Relaxed structures from a DFT study of an O vacancy near the interface of amorphous Al2O3 on amorphous InGa3Zn2O8

They can include metastable forms and reference structures, such as a clean host or a free molecule. Learned potentials proposed many of the starting structures, and made any amorphous part.

A reaction's end (Al52Ga30H2In10O157Zn20), relaxed in r2SCAN:
271
Lattice="11 0 0 0 11 0 0 0 25.3497" pbc="T T T"
Ga 8.314 3.828 0.237
O 7.834 9.382 0.238
O 0.165 9.87 0.232
In 2.472 3.885 0.486
Zn 3.499 0.626 0.673
Zn 7.709 0.368 0.797
O 5.752 7.201 0.946
Ga 5.524 5.24 0.972
Ga 3.149 7.286 1.048
Ga 9.529 9.02 0.952
O 5.724 3.197 1.224
O 3.649 5.5 1.189
In 10.867 6.099 1.246
O 1.327 7.644 1.181
O 8.862 5.357 1.265
H 2.712 9.997 1.289
O 8.94 2.736 1.622
O 2.939 2.226 1.678
Zn 10.897 2.769 1.743
H 4.718 10.58 1.69
O 0.3 0.878 1.777
Zn 1.298 9.947 1.915
O 8.991 10.451 2.176
O 6.559 0.496 2.331
O 0.772 4.381 2.33
O 9.8 7.721 2.365
Ga 6.117 2.196 2.67
O 3.805 8.08 2.668
O 5.945 5.491 2.827
Zn 8.232 6.424 2.846
Ga 4.093 10.009 2.995
Ga 5.525 7.321 3.103
Zn 8.754 3.748 3.237
Ga 10.207 0.32 3.253
O 7.198 7.994 3.278
Ga 2.861 1.955 3.475
O 0.335 9.784 3.608
In 7.284 9.999 3.594
O 2.831 0.143 3.782
O 1.009 6.678 3.83
O 4.658 2.499 3.889
O 7.294 2.641 4.018
Zn 4.77 4.585 3.984
Ga 10.74 7.998 3.953
Ga 1.282 4.77 4.07
O 10.026 1.913 4.238
O 8.773 5.272 4.338
O 5.306 9.807 4.378
Zn 2.794 7.167 4.457
O 1.779 2.834 4.614
O 3.075 5.147 4.681
O 8.763 10.743 4.904
O 4.888 7.243 4.973
Zn 1.658 10.29 5.033
Ga 8.338 1.599 5.187
O 2.663 8.751 5.546
Ga 5.528 2.473 5.583
O 5.902 4.287 5.671
O 10.169 8.006 5.674
O 0.56 4.665 5.813
Zn 10.773 2.858 5.872
Ga 4.482 8.91 5.911
O 6.687 1.119 6.036
In 7.854 4.982 6.231
Zn 4.867 5.984 6.388
O 8.808 2.871 6.511
In 2.496 3.873 6.54
Zn 10.811 6.291 6.636
O 0.582 10.371 6.621
O 4.073 2.411 6.735
In 9.269 9.634 6.701
O 4.583 10.47 6.983
O 7.222 9.205 7.187
Ga 6.369 10.809 7.343
O 1.013 2.455 7.457
O 9.245 5.726 7.502
O 6.388 6.071 7.585
O 1.372 6.969 7.582
Ga 1.015 8.731 7.569
Zn 1.583 0.574 7.747
O 3.747 5.103 7.718
O 4.325 8.05 7.774
O 8.948 0.289 8.084
O 10.276 8.873 8.439
Ga 4.5 1.923 8.453
In 8.095 2.228 8.481
O 6.191 1.173 8.655
Zn 2.99 6.723 8.705
In 6.286 7.857 8.739
Ga 3.931 9.789 8.659
O 2.095 9.56 8.789
O 3.207 0.754 8.921
Ga 5.483 4.853 8.875
O 7.166 4.027 9.002
Ga 0.417 2.744 9.221
Zn 8.833 5.148 9.272
O 9.691 3.235 9.532
O 5.558 9.716 9.614
O 4.568 3.305 9.655
O 0.297 0.896 9.75
O 1.683 3.96 9.801
Ga 9.632 7.905 9.847
Ga 9.653 10.935 9.786
O 4.924 6.312 9.92
O 7.893 7.312 9.932
Zn 1.939 0.035 10.337
O 10.175 6.243 10.361
Zn 6.35 0.25 10.549
O 8.249 1.003 10.557
O 2.275 6.929 10.673
Ga 3.147 3.342 10.808
O 9.851 9.468 10.97
In 0.858 5.418 11.161
O 3.023 9.817 11.296
O 2.494 1.773 11.536
In 9.166 2.599 11.651
Zn 7.86 6.343 11.705
Ga 4.413 6.404 11.706
Ga 2.235 8.324 11.931
O 5.347 1.047 12.022
O 0.03 3.534 11.975
O 3.541 4.692 12.025
O 8.244 4.484 12.123
O 6.081 6.926 12.359
Zn 3.693 0.203 12.49
O 10.31 1.097 12.822
Ga 1.094 1.577 12.788
Ga 9.864 9.105 12.824
O 3.529 7.497 12.998
O 8.507 7.846 12.955
O 0.655 8.339 12.998
O 0.665 5.65 13.282
Ga 6.193 1.887 13.382
O 1.985 0.077 13.483
Ga 6.735 8.245 13.509
O 8.04 2.133 13.605
O 5.999 3.7 13.642
Al 0.086 4.064 13.694
Al 7.837 4.111 13.807
Zn 4.12 4.169 13.756
O 6.568 10.041 13.753
O 1.302 2.849 14.074
Al 0.725 7.064 14.276
O 9.721 10.029 14.415
Ga 9.457 0.949 14.571
O 9.562 4.045 14.585
O 7.512 5.618 14.777
Al 3.764 7.511 14.825
O 4.222 5.715 15.025
O 5.525 1.375 15.09
O 5.783 7.624 15.077
O 3.381 9.313 15.09
Al 2.022 10.488 15.12
O 2.111 6.805 15.277
O 10.351 7.289 15.322
Al 6.486 10.854 15.285
O 3.313 3.441 15.494
Al 5.898 5.797 15.614
Al 8.79 6.502 15.722
Al 1.476 2.517 15.842
O 8.079 0.377 15.895
O 10.556 1.907 15.89
Al 2.573 5.138 15.886
Al 9.97 9.007 15.93
O 2.318 0.961 16.034
O 0.7 9.671 16.028
O 0.876 4.288 16.105
O 8.29 8.226 16.078
Al 4.816 2.704 16.15
Al 9.873 3.581 16.386
O 5.857 4.128 16.463
O 5.765 9.826 16.499
Al 6.614 8.23 16.719
Al 4.097 9.384 16.724
O 8.154 2.876 16.944
O 9.034 5.189 16.926
O 4.112 7.673 17.02
O 6.729 6.387 17.167
Al 7.37 4.42 17.359
Al 8.043 1.216 17.463
O 4.381 1.955 17.648
O 2.703 5.323 17.631
O 2.954 10.209 17.658
O 1.618 2.536 17.802
Al 1.194 9.632 17.762
Al 2.753 1.034 17.916
O 10.252 9.119 18.096
O 10.377 3.465 18.215
Al 1.246 4.353 18.238
Al 2.947 6.999 18.16
O 1.475 7.968 18.226
O 6.609 0.638 18.328
O 6.913 8.562 18.447
O 9.427 0.808 18.49
O 0.965 0.201 18.597
Al 10.995 1.804 18.555
O 0.186 5.745 18.572
Al 7.312 6.853 18.92
Al 10.823 7.446 18.942
Al 9.536 5.065 18.953
O 7.569 4.791 19.082
O 9.059 6.877 19.084
Al 5.203 1.585 19.205
Al 9.508 10.233 19.346
Al 6.448 10.089 19.361
O 3.476 0.955 19.666
O 4.817 9.363 19.703
O 3.513 6.832 19.806
O 1.928 4.255 20.044
O 5.992 2.951 20.139
O 6.022 6.468 20.087
O 8.008 10.057 20.243
O 0.53 1.881 20.271
Al 1.046 0.133 20.486
Al 6.202 4.732 20.529
O 5.783 0.496 20.625
O 2.195 9.743 20.618
O 9.837 4.703 20.678
O 0.256 7.503 20.667
Al 4.962 7.838 20.683
Al 3.863 10.507 20.685
Al 2.975 5.498 20.81
O 10.499 10.302 20.771
Al 1.355 3.05 21.229
O 4.415 4.653 21.437
Al 6.591 1.864 21.493
Al 0.087 5.837 21.527
Al 1.792 8.14 21.55
O 6.29 8.541 21.716
O 1.838 6.233 21.94
O 3.646 8.15 21.95
Al 7.641 9.558 21.911
O 8.271 2.357 21.992
O 7.219 4.905 22.051
Al 8.922 4.25 22.165
O 1.06 0.374 22.287
O 2.731 2.453 22.252
O 0.45 3.96 22.408
O 3.981 10.927 22.502
Al 10.668 10.155 22.589
Al 4.154 3.421 22.692
O 9.801 6.04 22.743
O 9.139 9.049 22.723
O 7.135 0.076 22.885
O 5.648 2.484 22.87
Al 2.533 0.823 23.038
O 0.846 8.797 23.047
Al 8.451 1.335 23.455
Al 6.602 5.763 23.486
Al 9.259 7.466 23.545
Al 4.228 7.902 23.564
Al 5.423 10.78 23.576
O 5.03 6.387 23.661
O 9.966 0.478 23.855
O 9.282 3.796 23.962
Al 0.053 3.918 24.086
O 7.605 7.106 24.074
O 5.384 9.133 24.246
O 4.038 3.495 24.459
O 2.09 0.559 24.69
O 2.876 8.034 24.697
Al 5.695 2.591 24.794
O 6.659 4.561 24.85
Al 1.02 8.375 24.804
O 5.095 0.87 24.921
O 7.54 1.915 24.879
O 0.931 5.118 25.018
O 10.247 7.647 25.004
O 0.472 2.553 25.121
Al 6.627 8.194 25.123
Al 0.358 0.721 25.2

A reaction's end (Al52Ga30In10O157Zn20), relaxed in r2SCAN:
269
Lattice="11 0 0 0 11 0 0 0 25.3497" pbc="T T T"
Ga 8.36 3.861 0.226
O 7.902 9.376 0.225
O 0.317 9.896 0.327
In 2.518 3.853 0.443
Zn 7.626 0.331 0.749
Zn 3.546 0.513 0.806
O 5.853 7.159 0.907
Ga 5.591 5.213 0.963
Ga 3.225 7.227 0.996
Ga 9.603 9.077 0.965
O 3.716 5.447 1.127
O 5.765 3.18 1.203
O 8.915 5.408 1.215
In 10.922 6.142 1.237
O 1.421 7.649 1.176
O 8.998 2.769 1.592
O 2.982 2.237 1.692
Zn 10.942 2.841 1.709
O 0.366 0.95 1.771
Zn 1.583 10.105 1.904
O 8.971 10.552 2.145
O 6.277 0.372 2.159
O 0.79 4.443 2.328
O 9.846 7.776 2.347
Ga 6.016 2.104 2.629
O 3.886 7.927 2.606
O 6.008 5.477 2.813
Zn 8.296 6.431 2.826
Ga 5.606 7.319 3.061
Ga 10.246 0.374 3.193
Zn 8.696 3.696 3.23
O 7.264 8.011 3.251
Ga 3.702 9.939 3.267
Ga 2.816 2.069 3.494
In 7.232 10.036 3.492
O 0.378 9.866 3.575
O 7.28 2.486 3.918
O 4.641 2.566 3.879
O 0.989 6.729 3.854
Ga 10.769 8.095 3.93
Zn 4.793 4.618 3.959
Ga 1.254 4.841 4.082
O 2.809 0.403 4.155
O 10.011 1.892 4.264
O 8.749 5.227 4.313
Zn 2.859 7.149 4.267
O 5.286 9.849 4.251
O 1.719 2.978 4.602
O 3.094 5.207 4.668
O 2.875 8.95 4.942
O 8.662 10.723 4.897
O 5.011 7.258 4.974
Zn 1.561 10.372 5.133
Ga 8.307 1.569 5.191
Ga 5.471 2.474 5.579
O 10.098 8.049 5.624
O 5.901 4.277 5.655
Zn 10.718 2.937 5.846
O 0.518 4.74 5.836
Ga 4.558 8.922 5.819
O 6.649 1.164 6.087
In 7.818 4.998 6.208
Zn 4.811 5.991 6.364
O 8.763 2.889 6.49
In 2.444 3.914 6.532
Zn 10.745 6.366 6.585
O 4.023 2.454 6.736
In 9.149 9.611 6.666
O 0.544 10.325 6.715
O 4.533 10.47 6.918
O 7.116 9.198 7.166
O 0.953 2.498 7.442
Ga 6.304 10.825 7.358
O 9.185 5.784 7.485
O 1.327 7.064 7.507
O 6.319 6.071 7.595
Zn 1.503 0.635 7.745
O 3.683 5.138 7.714
O 4.221 8.065 7.69
Ga 0.851 8.762 7.779
O 8.866 0.286 8.055
Ga 4.434 1.941 8.445
In 8.033 2.235 8.457
O 10.11 8.898 8.49
Ga 3.859 9.79 8.585
O 6.119 1.185 8.674
Zn 2.91 6.747 8.692
In 6.194 7.86 8.72
O 3.146 0.74 8.866
Ga 5.42 4.868 8.87
O 2.049 9.52 8.903
O 7.105 4.03 9.007
Ga 0.36 2.76 9.213
Zn 8.766 5.149 9.236
O 9.634 3.24 9.52
O 4.495 3.323 9.645
O 5.481 9.729 9.558
O 0.259 0.89 9.704
O 1.621 3.977 9.804
Ga 9.604 10.929 9.754
O 4.849 6.335 9.923
Ga 9.496 7.926 9.921
O 7.771 7.344 9.967
Zn 1.927 0.048 10.347
O 10.052 6.246 10.377
Zn 6.29 0.248 10.534
O 8.209 0.996 10.54
O 2.128 6.949 10.622
Ga 3.086 3.366 10.815
O 9.806 9.489 10.994
In 0.759 5.431 11.151
O 2.996 9.825 11.336
O 2.457 1.772 11.519
In 9.137 2.576 11.648
Zn 7.857 6.309 11.718
Ga 4.444 6.381 11.733
Ga 2.211 8.308 11.903
O 5.328 1.028 12.039
O 10.992 3.53 11.97
O 3.542 4.69 12.033
O 8.223 4.456 12.138
O 6.091 6.892 12.398
Zn 3.682 0.186 12.523
O 10.302 1.086 12.824
Ga 1.084 1.566 12.8
Ga 9.864 9.109 12.843
O 3.514 7.477 12.97
O 8.517 7.833 12.957
O 0.646 8.335 13.002
O 0.63 5.647 13.275
Ga 6.19 1.863 13.395
O 1.979 0.086 13.511
Ga 6.754 8.232 13.529
O 8.035 2.111 13.615
O 5.995 3.676 13.66
Al 0.072 4.053 13.689
Zn 4.119 4.149 13.761
Al 7.833 4.088 13.826
O 6.585 10.029 13.768
O 1.307 2.855 14.066
Al 0.72 7.056 14.273
O 9.731 10.023 14.435
Ga 9.461 0.942 14.583
O 9.56 4.024 14.594
O 7.519 5.602 14.79
Al 3.765 7.497 14.806
O 4.23 5.705 15.019
O 5.53 1.356 15.105
O 5.792 7.613 15.085
O 3.39 9.299 15.086
Al 2.031 10.478 15.141
O 2.115 6.79 15.26
O 10.359 7.28 15.335
Al 6.501 10.841 15.303
O 3.321 3.429 15.5
Al 5.902 5.787 15.624
Al 8.798 6.49 15.735
Al 1.488 2.51 15.842
O 8.092 0.367 15.91
O 10.573 1.898 15.888
Al 2.578 5.129 15.886
Al 9.982 8.996 15.946
O 2.333 0.957 16.044
O 0.711 9.659 16.046
O 0.884 4.278 16.111
O 8.299 8.217 16.087
Al 4.826 2.694 16.161
Al 9.891 3.57 16.396
O 5.867 4.119 16.474
O 5.777 9.809 16.511
Al 6.625 8.215 16.734
Al 4.11 9.364 16.723
O 8.171 2.865 16.95
O 9.053 5.178 16.934
O 4.126 7.656 17.022
O 6.748 6.373 17.175
Al 7.387 4.409 17.363
Al 8.064 1.206 17.478
O 2.718 5.314 17.628
O 4.4 1.944 17.662
O 2.966 10.197 17.652
O 1.636 2.527 17.811
Al 1.209 9.619 17.78
Al 2.771 1.022 17.926
O 10.276 9.109 18.119
O 10.395 3.453 18.227
Al 2.968 6.985 18.167
O 1.496 7.955 18.241
O 6.632 0.62 18.337
Al 1.273 4.341 18.25
O 9.454 0.804 18.501
O 6.937 8.543 18.46
O 0.99 0.193 18.613
Al 0.022 1.797 18.573
O 0.212 5.729 18.594
Al 7.34 6.837 18.931
Al 9.561 5.049 18.968
Al 10.848 7.432 18.965
O 7.595 4.771 19.087
O 9.084 6.86 19.096
Al 5.228 1.562 19.214
Al 6.473 10.068 19.375
Al 9.546 10.234 19.364
O 3.499 0.935 19.677
O 4.834 9.344 19.691
O 3.553 6.81 19.804
O 1.974 4.24 20.046
O 6.055 6.443 20.097
O 6.037 2.914 20.152
O 8.043 10.054 20.247
O 0.564 1.875 20.288
Al 1.089 0.132 20.508
Al 6.238 4.703 20.531
O 5.803 0.46 20.63
O 2.22 9.733 20.631
O 9.863 4.693 20.695
O 0.282 7.491 20.689
Al 4.995 7.822 20.673
Al 3.896 10.484 20.697
Al 3.02 5.483 20.815
O 10.536 10.313 20.791
Al 1.412 3.034 21.235
O 4.458 4.62 21.426
Al 6.637 1.812 21.501
Al 0.134 5.814 21.546
Al 1.827 8.131 21.562
O 6.328 8.537 21.69
O 1.888 6.23 21.939
O 3.687 8.151 21.939
Al 7.681 9.546 21.915
O 8.317 2.325 21.992
O 7.26 4.875 22.049
Al 8.947 4.202 22.161
O 1.106 0.372 22.32
O 2.777 2.423 22.256
O 0.516 3.968 22.399
O 4.018 10.902 22.516
Al 10.712 10.152 22.604
Al 4.207 3.385 22.677
O 9.185 9.047 22.72
O 9.877 6.02 22.789
O 7.173 0.069 22.884
O 5.684 2.424 22.872
Al 2.586 0.805 23.078
O 0.894 8.803 23.065
Al 8.503 1.327 23.475
Al 6.653 5.758 23.474
Al 9.33 7.468 23.55
Al 4.295 7.907 23.545
O 5.079 6.383 23.617
Al 5.455 10.775 23.59
O 10.016 0.456 23.897
O 9.329 3.747 23.948
O 7.668 7.101 24.04
Al 0.097 3.948 24.071
O 5.462 9.12 24.237
O 4.088 3.471 24.434
O 2.169 0.533 24.745
O 2.95 8.06 24.687
Al 5.714 2.551 24.797
O 6.714 4.557 24.834
Al 1.094 8.394 24.825
O 7.552 1.89 24.875
O 5.085 0.831 24.957
O 0.977 5.135 25.013
O 10.311 7.711 25.005
O 0.559 2.572 25.087
Al 6.707 8.176 25.107
Al 0.426 0.743 25.212

A reaction's end (Al52Ga30H2In10O157Zn20), relaxed in HSE06:
271
Lattice="11 0 0 0 11 0 0 0 25.3497" pbc="T T T"
Ga 8.371 3.969 0.213
O 7.905 9.36 0.208
O 0.329 9.893 0.322
In 2.523 3.824 0.391
O 5.645 7.133 0.654
Zn 7.663 0.336 0.754
Zn 3.507 0.555 0.787
Ga 5.557 5.213 0.941
Ga 3.386 7.22 0.93
Ga 9.608 9.079 0.939
O 3.684 5.397 1.103
O 5.772 3.199 1.189
O 8.945 5.502 1.16
O 1.52 7.708 1.161
In 10.977 6.19 1.253
H 5.237 9.192 1.261
H 5.478 9.897 1.287
O 8.961 2.869 1.581
Zn 10.912 2.89 1.65
O 0.313 1.014 1.72
O 2.964 2.244 1.695
Zn 1.612 9.77 1.877
O 8.986 10.536 2.147
O 6.367 0.452 2.21
O 9.869 7.799 2.33
O 0.72 4.477 2.353
Ga 6.061 2.171 2.639
O 3.895 7.837 2.637
O 5.973 5.549 2.778
Zn 8.288 6.449 2.782
Ga 10.29 0.39 3.134
O 7.225 8.038 3.091
Zn 8.703 3.72 3.261
Ga 5.576 7.346 3.259
Ga 3.674 9.959 3.317
Ga 2.83 2.071 3.498
In 7.238 10.037 3.492
O 0.377 9.864 3.568
O 0.93 6.743 3.848
O 4.653 2.602 3.864
Zn 4.774 4.644 3.937
O 7.289 2.536 3.958
Ga 10.716 8.114 3.951
Ga 1.24 4.85 4.086
O 2.852 0.435 4.223
Zn 2.788 7.166 4.223
O 5.288 9.772 4.229
O 10.004 1.846 4.28
O 8.693 5.274 4.309
O 1.745 3.006 4.593
O 3.081 5.254 4.659
O 2.878 8.942 4.947
O 8.591 10.7 4.946
O 5.076 7.264 5.083
Zn 1.552 10.374 5.119
Ga 8.294 1.552 5.2
Ga 5.462 2.504 5.576
O 5.881 4.309 5.641
O 10.039 8.059 5.629
O 0.502 4.734 5.829
Zn 10.689 2.936 5.871
Ga 4.539 8.912 5.857
O 6.615 1.177 6.079
In 7.79 4.999 6.207
Zn 4.774 5.963 6.422
O 8.743 2.873 6.501
In 2.422 3.91 6.529
Zn 10.723 6.369 6.592
O 4.027 2.485 6.741
In 9.12 9.612 6.703
O 0.549 10.32 6.714
O 4.526 10.459 6.925
O 7.1 9.211 7.211
Ga 6.288 10.839 7.352
O 0.945 2.509 7.457
O 9.164 5.749 7.471
O 1.301 7.081 7.498
O 6.291 6.054 7.642
O 3.62 5.128 7.736
O 4.201 8.065 7.719
Zn 1.472 0.634 7.769
Ga 0.836 8.773 7.794
O 8.868 0.289 8.092
Ga 4.426 1.947 8.444
In 8.035 2.235 8.491
O 10.095 8.868 8.485
Ga 3.85 9.791 8.599
O 6.111 1.187 8.673
Zn 2.856 6.732 8.717
In 6.166 7.86 8.745
O 3.144 0.739 8.852
Ga 5.417 4.864 8.923
O 2.04 9.527 8.909
O 7.096 4.015 9.026
Ga 0.358 2.76 9.23
Zn 8.757 5.144 9.236
O 9.637 3.239 9.544
O 4.468 3.321 9.649
O 5.461 9.731 9.576
O 0.26 0.89 9.703
Ga 9.594 10.96 9.798
O 1.591 3.97 9.866
Ga 9.47 7.931 9.928
O 4.835 6.327 9.958
O 7.749 7.347 9.972
Zn 1.947 0.053 10.353
O 10.02 6.252 10.394
Zn 6.281 0.261 10.543
O 8.209 1.031 10.565
O 2.072 6.92 10.643
Ga 3.07 3.361 10.84
O 9.781 9.493 10.998
In 0.696 5.413 11.205
O 2.976 9.798 11.35
O 2.448 1.75 11.516
In 9.155 2.6 11.693
Zn 7.847 6.315 11.742
Ga 4.447 6.365 11.768
Ga 2.197 8.278 11.911
O 5.334 1.008 12.075
O 10.971 3.556 12.065
O 8.182 4.447 12.15
O 3.58 4.664 12.052
O 6.083 6.899 12.425
Zn 3.693 0.135 12.542
O 10.309 1.065 12.823
Ga 1.09 1.521 12.81
Ga 9.859 9.103 12.85
O 3.502 7.462 12.986
O 8.505 7.843 12.969
O 0.63 8.323 13.006
O 0.662 5.643 13.309
Ga 6.205 1.838 13.427
O 1.995 0.054 13.534
O 8.047 2.091 13.625
Ga 6.749 8.23 13.556
O 6.008 3.645 13.709
Al 0.142 4.055 13.827
Zn 4.138 4.131 13.784
Al 7.834 4.082 13.842
O 6.572 10.021 13.807
O 1.37 2.797 14.046
Al 0.723 7.059 14.289
O 9.725 10.02 14.439
Ga 9.459 0.94 14.584
O 9.543 4.016 14.603
O 7.516 5.596 14.811
Al 3.764 7.492 14.83
O 4.225 5.699 15.032
O 5.538 1.344 15.136
O 5.796 7.602 15.112
O 3.409 9.29 15.11
Al 2.049 10.466 15.169
O 2.115 6.801 15.281
O 10.352 7.278 15.337
Al 6.5 10.827 15.341
O 3.329 3.425 15.522
Al 5.898 5.782 15.643
Al 8.794 6.486 15.748
Al 1.509 2.509 15.824
O 8.093 0.366 15.923
O 10.576 1.903 15.879
O 0.856 4.286 15.91
Al 2.559 5.124 15.869
Al 9.985 8.992 15.935
O 0.71 9.65 16.049
O 2.335 0.955 16.059
O 8.308 8.212 16.107
Al 4.833 2.691 16.179
Al 9.878 3.563 16.387
O 5.867 4.119 16.499
O 5.781 9.787 16.543
Al 6.639 8.203 16.756
Al 4.116 9.339 16.757
O 9.062 5.177 16.944
O 8.177 2.865 16.965
O 4.109 7.628 17.025
O 6.761 6.362 17.187
Al 7.396 4.412 17.366
Al 8.06 1.204 17.487
O 2.659 5.293 17.614
O 2.951 10.191 17.64
O 4.405 1.935 17.674
O 1.64 2.562 17.782
Al 1.203 9.617 17.782
Al 2.775 1.021 17.92
O 10.289 9.115 18.133
O 10.425 3.471 18.207
Al 2.94 6.962 18.155
O 1.489 7.952 18.247
O 6.64 0.604 18.349
Al 1.282 4.332 18.341
O 9.471 0.823 18.484
Al 0.032 1.806 18.543
O 6.938 8.516 18.486
O 0.995 0.211 18.595
O 0.221 5.729 18.616
Al 7.346 6.816 18.946
Al 9.565 5.053 18.966
Al 10.845 7.436 18.973
O 7.61 4.762 19.091
O 9.091 6.854 19.098
Al 5.237 1.531 19.218
Al 6.474 10.034 19.412
Al 9.569 10.262 19.351
O 4.799 9.342 19.622
O 3.494 0.924 19.673
O 3.559 6.779 19.777
O 1.985 4.238 20.073
O 6.051 6.409 20.092
O 6.068 2.877 20.155
O 8.075 10.099 20.225
O 0.579 1.896 20.26
Al 1.094 0.154 20.489
Al 6.244 4.671 20.528
O 5.796 0.429 20.631
Al 4.999 7.817 20.607
O 2.197 9.741 20.606
O 9.876 4.691 20.694
O 0.281 7.493 20.693
Al 3.882 10.456 20.679
Al 3.045 5.479 20.828
O 10.546 10.335 20.783
Al 1.414 3.028 21.251
O 4.464 4.561 21.39
Al 6.667 1.77 21.497
Al 0.146 5.817 21.542
Al 1.827 8.144 21.535
O 6.364 8.592 21.525
O 1.906 6.248 21.927
O 3.695 8.201 21.868
Al 7.709 9.566 21.879
O 8.339 2.326 21.99
O 7.277 4.856 22.036
Al 8.956 4.185 22.148
O 1.101 0.4 22.297
O 2.777 2.424 22.265
O 0.529 3.986 22.398
O 4.005 10.913 22.493
Al 10.724 10.171 22.591
Al 4.233 3.349 22.658
O 9.197 9.056 22.708
O 7.193 0.09 22.84
O 9.9 6.026 22.791
O 5.696 2.373 22.866
O 0.914 8.827 23.044
Al 2.58 0.803 23.062
Al 6.658 5.767 23.434
O 5.085 6.38 23.381
Al 8.52 1.339 23.475
Al 9.347 7.476 23.542
Al 4.317 7.908 23.46
Al 5.461 10.812 23.538
O 10.029 0.463 23.898
O 9.335 3.754 23.945
O 7.671 7.113 24.003
Al 0.098 3.981 24.065
O 5.508 9.126 24.084
O 4.114 3.448 24.415
O 2.989 8.04 24.63
O 2.165 0.521 24.725
Al 5.736 2.524 24.794
O 6.715 4.59 24.818
Al 1.132 8.399 24.786
O 7.553 1.867 24.865
O 5.093 0.806 24.959
O 0.979 5.143 25.033
O 10.354 7.718 24.987
Al 6.687 8.192 25.047
O 0.598 2.593 25.052
Al 0.439 0.746 25.226
